Relaxed structures: I41md NbP(101) on Pm-3m RbGeI3(110)

5 cells of NbP(101) on 2 of RbGeI3(110), with [15-1] along [1-11]; the film is strained by −1.2% and −1.9% in the plane and +1.3% along its normal. The learned potential PET-MAD placed the film on the substrate, for up to three pairs of terminations. DFT then relaxed up to 6 Å on each side of the interface, with the rest of the substrate held and the rest of the film rigid, and the same atoms of each slab alone.

The interface (12 Ge, 36 I, 40 Nb, 40 P and 12 Rb atoms), relaxed in r2SCAN+rVV10:
140
Lattice="5.8259 8.2391 0 -5.8259 8.2391 0 0 0 51.2" pbc="T T F"
I -2.89 11.13 6.893
I 2.936 11.13 6.893
I -0.029 0.082 8.345
I -0.029 8.321 8.345
Ge -2.865 8.814 8.305
Ge 2.961 8.814 8.305
Rb 0.007 4.063 8.978
Rb 0.007 12.302 8.978
I -2.917 5.958 10.454
I 2.908 5.958 10.454
I -2.906 9.952 10.835
I 2.92 9.952 10.835
Rb 0 0 12.681
Ge -2.913 4.12 12.681
I 0 4.12 12.681
Ge 2.913 4.12 12.681
Rb 0 8.239 12.681
I 0 12.359 12.681
I -2.913 6.179 14.741
I 2.913 6.179 14.741
I -2.913 10.299 14.741
I 2.913 10.299 14.741
I 0 0 16.801
Rb 0 4.12 16.801
Ge -2.913 8.239 16.801
I 0 8.239 16.801
Ge 2.913 8.239 16.801
Rb 0 12.359 16.801
I -2.913 6.179 18.861
I 2.913 6.179 18.861
I -2.913 10.299 18.861
I 2.913 10.299 18.861
Rb 0 0 20.92
Ge -2.913 4.12 20.92
I 0 4.12 20.92
Ge 2.913 4.12 20.92
Rb 0 8.239 20.92
I 0 12.359 20.92
I -2.913 6.179 22.98
I 2.913 6.179 22.98
I -2.913 10.299 22.98
I 2.913 10.299 22.98
I 0 0 25.04
Rb 0 4.12 25.04
Ge -2.913 8.239 25.04
I 0 8.239 25.04
Ge 2.913 8.239 25.04
Rb 0 12.359 25.04
I -2.977 6.144 26.969
I 3.001 6.163 27.092
I -2.933 10.21 27.137
I 2.862 10.212 27.211
Rb -0.098 8.188 28.573
Rb -5.716 8.315 28.568
I -0.245 4.27 28.77
I -0.258 12.533 28.896
Ge 1.324 11.253 30.558
Ge 1.552 4.412 30.664
I -2.859 6.343 30.914
I 3.016 7.92 30.877
P -0.143 1.369 32.225
P -0.158 4.552 32.348
P -0.248 7.979 32.268
P -0.329 11.209 32.268
P -0.234 14.474 32.325
Nb 1.539 6.302 32.726
Nb 1.575 9.599 32.701
Nb 1.686 2.945 32.841
Nb -4.299 7.914 32.829
Nb 1.549 12.874 32.779
Nb -1.508 2.929 33.594
Nb -1.537 6.27 33.573
Nb 4.296 7.939 33.568
Nb -1.56 9.548 33.62
Nb -1.523 12.873 33.641
P 2.006 4.655 34.598
P -3.813 6.264 34.63
P 2.001 7.94 34.592
P 2.005 11.202 34.575
P -3.82 9.539 34.658
P -1.134 4.619 35.428
P -1.137 7.903 35.453
P 4.699 9.561 35.451
P -1.137 11.21 35.464
P -1.139 14.525 35.456
Nb 0.673 2.975 35.986
Nb 0.669 6.272 35.971
Nb -5.157 7.913 35.995
Nb 0.671 9.565 35.98
Nb 0.665 12.852 35.979
Nb -2.486 6.261 36.775
Nb 3.334 7.921 36.772
Nb -2.483 9.555 36.785
Nb 3.333 11.21 36.763
Nb -2.492 12.866 36.774
P 1.072 4.62 37.871
P 1.072 7.916 37.871
P -4.754 9.564 37.871
P 1.072 11.211 37.871
P 1.072 14.507 37.871
P -2.068 4.618 38.659
P 3.758 6.266 38.659
P -2.068 7.914 38.659
P 3.758 9.562 38.659
P -2.068 11.21 38.659
Nb -0.272 2.973 39.218
Nb -0.272 6.268 39.218
Nb 5.554 7.916 39.218
Nb -0.272 9.564 39.218
Nb -0.272 12.86 39.218
Nb 2.414 4.618 40.015
Nb -3.412 6.266 40.015
Nb 2.414 7.914 40.015
Nb -3.412 9.562 40.015
Nb 2.414 11.21 40.015
P 0.132 1.325 41.083
P 0.132 4.621 41.083
P 0.132 7.916 41.083
P 0.132 11.212 41.083
P 0.132 14.508 41.083
P -3.005 4.618 41.932
P 2.821 6.266 41.932
P -3.005 7.913 41.932
P 2.821 9.561 41.932
P -3.005 11.209 41.932
Nb -1.168 2.973 42.475
Nb -1.168 6.269 42.475
Nb 4.658 7.917 42.475
Nb -1.168 9.565 42.475
Nb -1.168 12.86 42.475
Nb 1.405 4.617 43.13
Nb -4.421 6.265 43.13
Nb 1.405 7.912 43.13
Nb -4.421 9.56 43.13
Nb 1.405 11.208 43.13
P -0.662 1.325 44.353
P -0.662 4.621 44.353
P -0.662 7.917 44.353
P -0.662 11.212 44.353
P -0.662 14.508 44.353

The strained slab of I41md NbP(101) alone (40 Nb and 40 P atoms), relaxed in r2SCAN+rVV10:
80
Lattice="5.8259 8.2391 0 -5.8259 8.2391 0 0 0 25.6" pbc="T T F"
P -0.203 1.334 6.776
P -0.203 4.629 6.776
P -0.203 7.925 6.776
P -0.203 11.221 6.776
P -0.203 14.517 6.776
Nb 1.56 2.982 7.312
Nb 1.56 6.277 7.312
Nb -4.266 7.925 7.312
Nb 1.56 9.573 7.312
Nb 1.56 12.869 7.312
Nb -1.548 2.982 8.067
Nb -1.548 6.277 8.067
Nb 4.278 7.925 8.067
Nb -1.548 9.573 8.067
Nb -1.548 12.869 8.067
P 2.004 4.63 9.104
P -3.822 6.277 9.104
P 2.004 7.925 9.104
P -3.822 9.573 9.104
P 2.004 11.221 9.104
P -1.156 4.629 9.934
P -1.156 7.925 9.934
P 4.67 9.573 9.934
P -1.156 11.221 9.934
P -1.157 14.516 9.934
Nb 0.654 2.982 10.47
Nb 0.654 6.277 10.47
Nb -5.172 7.925 10.47
Nb 0.654 9.573 10.47
Nb 0.654 12.869 10.47
Nb -2.507 6.277 11.267
Nb 3.319 7.925 11.267
Nb -2.507 9.572 11.267
Nb 3.319 11.22 11.267
Nb -2.507 12.868 11.267
P 1.057 4.63 12.362
P 1.057 7.926 12.362
P -4.769 9.574 12.362
P 1.057 11.221 12.362
P 1.057 14.517 12.362
P -2.083 4.628 13.149
P 3.743 6.276 13.149
P -2.083 7.924 13.149
P 3.743 9.572 13.149
P -2.083 11.22 13.149
Nb -0.287 2.983 13.709
Nb -0.287 6.278 13.709
Nb 5.539 7.926 13.709
Nb -0.287 9.574 13.709
Nb -0.287 12.87 13.709
Nb 2.399 4.628 14.506
Nb -3.427 6.276 14.506
Nb 2.399 7.924 14.506
Nb -3.427 9.572 14.506
Nb 2.399 11.22 14.506
P 0.117 1.335 15.574
P 0.117 4.631 15.574
P 0.117 7.926 15.574
P 0.117 11.222 15.574
P 0.117 14.518 15.574
P -3.021 4.628 16.422
P 2.805 6.276 16.422
P -3.021 7.923 16.422
P 2.805 9.571 16.422
P -3.021 11.219 16.422
Nb -1.183 2.983 16.965
Nb -1.183 6.279 16.965
Nb 4.643 7.927 16.965
Nb -1.183 9.575 16.965
Nb -1.183 12.87 16.965
Nb 1.39 4.627 17.62
Nb -4.436 6.275 17.62
Nb 1.39 7.923 17.62
Nb -4.436 9.57 17.62
Nb 1.39 11.218 17.62
P -0.677 1.335 18.844
P -0.677 4.631 18.844
P -0.677 7.927 18.844
P -0.677 11.222 18.844
P -0.677 14.518 18.844

The interface (12 Ge, 36 I, 40 Nb, 40 P and 12 Rb atoms), relaxed in r2SCAN+rVV10:
140
Lattice="5.8259 8.2391 0 -5.8259 8.2391 0 0 0 50.4" pbc="T T F"
I -2.89 11.13 6.512
I 2.936 11.13 6.512
Ge -2.865 8.814 7.924
Ge 2.961 8.814 7.924
I -0.029 0.082 7.965
I -0.029 8.321 7.965
Rb 0.007 4.063 8.598
Rb 0.007 12.302 8.598
I -2.917 5.958 10.074
I 2.908 5.958 10.074
I -2.906 9.952 10.454
I 2.92 9.952 10.454
Rb 0 0 12.301
Ge -2.913 4.12 12.301
I 0 4.12 12.301
Ge 2.913 4.12 12.301
Rb 0 8.239 12.301
I 0 12.359 12.301
I -2.913 6.179 14.361
I 2.913 6.179 14.361
I -2.913 10.299 14.361
I 2.913 10.299 14.361
I 0 0 16.42
Rb 0 4.12 16.42
Ge -2.913 8.239 16.42
I 0 8.239 16.42
Ge 2.913 8.239 16.42
Rb 0 12.359 16.42
I -2.913 6.179 18.48
I 2.913 6.179 18.48
I -2.913 10.299 18.48
I 2.913 10.299 18.48
Rb 0 0 20.54
Ge -2.913 4.12 20.54
I 0 4.12 20.54
Ge 2.913 4.12 20.54
Rb 0 8.239 20.54
I 0 12.359 20.54
I -2.913 6.179 22.6
I 2.913 6.179 22.6
I -2.913 10.299 22.6
I 2.913 10.299 22.6
I 0 0 24.66
Rb 0 4.12 24.66
Ge -2.913 8.239 24.66
I 0 8.239 24.66
Ge 2.913 8.239 24.66
Rb 0 12.359 24.66
I -2.775 5.743 26.364
I 2.839 5.755 26.442
I -2.874 10.065 26.885
I 2.981 10.071 26.889
I 0.066 3.955 28.746
I 0.107 12.988 28.681
Rb 0.012 0.231 28.777
Rb 0.091 9.29 28.823
Ge 2.719 4.495 28.891
Ge -2.952 4.746 28.897
I -2.533 7.166 30.048
I 2.603 6.971 30.138
P 0.339 1.865 32.248
P 0.335 5.121 32.284
P 0.348 8.518 32.282
P 0.338 11.735 32.275
P 0.316 15.013 32.255
P -2.939 11.765 32.95
P -2.946 5.138 33.047
P 2.88 10.077 32.981
P -2.947 8.465 33.108
P 2.892 6.802 33.162
Nb -1.098 3.519 33.531
Nb -1.089 6.799 33.492
Nb 4.738 8.465 33.52
Nb -1.106 10.097 33.548
Nb -1.089 13.375 33.537
Nb -4.272 6.798 34.346
Nb 1.56 5.144 34.366
Nb 1.554 8.457 34.38
Nb -4.269 10.126 34.352
Nb 1.566 11.729 34.357
P -0.719 1.858 35.44
P -0.723 5.166 35.435
P -0.725 8.443 35.442
P -0.714 11.746 35.449
P -0.713 15.045 35.447
P 1.961 3.506 36.286
P 1.954 6.803 36.291
P -3.874 8.456 36.271
P 1.961 10.099 36.287
P 1.954 13.392 36.275
Nb -2.057 3.509 36.818
Nb -2.066 6.803 36.819
Nb 3.769 8.454 36.819
Nb -2.058 10.097 36.818
Nb -2.057 13.393 36.819
Nb 0.607 1.86 37.617
Nb 0.607 5.156 37.617
Nb 0.607 8.452 37.617
Nb 0.607 11.747 37.617
Nb 0.607 15.043 37.617
P -1.657 5.155 38.709
P 4.169 6.803 38.709
P -1.657 8.45 38.709
P 4.169 10.098 38.709
P -1.657 11.746 38.709
P 0.956 3.506 39.51
P 0.956 6.802 39.51
P -4.87 8.45 39.51
P 0.956 10.098 39.51
P 0.956 13.393 39.51
Nb 2.782 5.155 40.011
Nb -3.044 6.803 40.011
Nb 2.782 8.451 40.011
Nb -3.044 10.099 40.011
Nb 2.782 11.747 40.011
Nb -0.351 1.859 40.908
Nb -0.351 5.154 40.908
Nb -0.351 8.45 40.908
Nb -0.351 11.745 40.908
Nb -0.351 15.041 40.908
P -2.672 5.155 41.837
P 3.154 6.803 41.837
P -2.672 8.451 41.837
P 3.154 10.099 41.837
P -2.672 11.747 41.837
P 0.072 0.21 42.904
P 0.072 3.506 42.904
P 0.072 6.801 42.904
P 0.072 10.097 42.904
P 0.072 13.393 42.904
Nb 1.957 5.156 43.228
Nb -3.869 6.804 43.228
Nb 1.957 8.451 43.228
Nb -3.869 10.099 43.228
Nb 1.957 11.747 43.228
Nb -1.492 5.155 43.899
Nb 4.334 6.803 43.899
Nb -1.492 8.451 43.899
Nb 4.334 10.099 43.899
Nb -1.492 11.747 43.899

The strained slab of I41md NbP(101) alone (40 Nb and 40 P atoms), relaxed in r2SCAN+rVV10:
80
Lattice="5.8259 8.2391 0 -5.8259 8.2391 0 0 0 25.6" pbc="T T F"
P 0.43 1.857 6.998
P 0.429 5.153 6.998
P 0.429 8.449 6.998
P 0.429 11.744 6.998
P 0.429 15.04 6.998
P -2.85 5.152 7.753
P 2.976 6.8 7.753
P -2.85 8.448 7.753
P 2.976 10.096 7.753
P -2.85 11.744 7.753
Nb -1.002 3.505 8.251
Nb -1.002 6.801 8.251
Nb 4.824 8.448 8.251
Nb -1.002 10.096 8.251
Nb -1.002 13.392 8.251
Nb 1.658 5.152 9.08
Nb -4.168 6.8 9.08
Nb 1.658 8.448 9.08
Nb -4.168 10.096 9.08
Nb 1.658 11.744 9.08
P -0.624 1.857 10.165
P -0.624 5.152 10.165
P -0.624 8.448 10.165
P -0.624 11.744 10.165
P -0.624 15.039 10.165
P 2.048 3.505 11.008
P 2.048 6.8 11.008
P -3.778 8.448 11.007
P 2.048 10.096 11.008
P 2.048 13.392 11.007
Nb -1.967 3.505 11.543
Nb -1.967 6.8 11.543
Nb 3.86 8.448 11.543
Nb -1.967 10.096 11.543
Nb -1.966 13.391 11.543
Nb 0.701 1.857 12.342
Nb 0.701 5.153 12.342
Nb 0.7 8.448 12.342
Nb 0.701 11.744 12.342
Nb 0.7 15.04 12.342
P -1.563 5.152 13.434
P 4.263 6.799 13.434
P -1.563 8.447 13.434
P 4.263 10.095 13.434
P -1.563 11.743 13.434
P 1.049 3.503 14.235
P 1.049 6.799 14.235
P -4.777 8.447 14.235
P 1.049 10.094 14.235
P 1.049 13.39 14.235
Nb 2.875 5.152 14.736
Nb -2.951 6.8 14.736
Nb 2.875 8.448 14.736
Nb -2.951 10.096 14.736
Nb 2.875 11.743 14.736
Nb -0.257 1.855 15.632
Nb -0.257 5.151 15.632
Nb -0.257 8.447 15.632
Nb -0.257 11.742 15.632
Nb -0.257 15.038 15.632
P -2.579 5.152 16.562
P 3.247 6.8 16.562
P -2.579 8.448 16.562
P 3.247 10.096 16.562
P -2.579 11.744 16.562
P 0.165 3.502 17.629
P 0.165 6.798 17.629
P -5.661 8.446 17.629
P 0.165 10.094 17.629
P 0.165 13.389 17.629
Nb 2.051 5.153 17.953
Nb -3.775 6.8 17.953
Nb 2.051 8.448 17.953
Nb -3.775 10.096 17.953
Nb 2.051 11.744 17.953
Nb -1.399 5.152 18.623
Nb 4.427 6.8 18.623
Nb -1.398 8.448 18.623
Nb 4.427 10.096 18.623
Nb -1.398 11.743 18.623
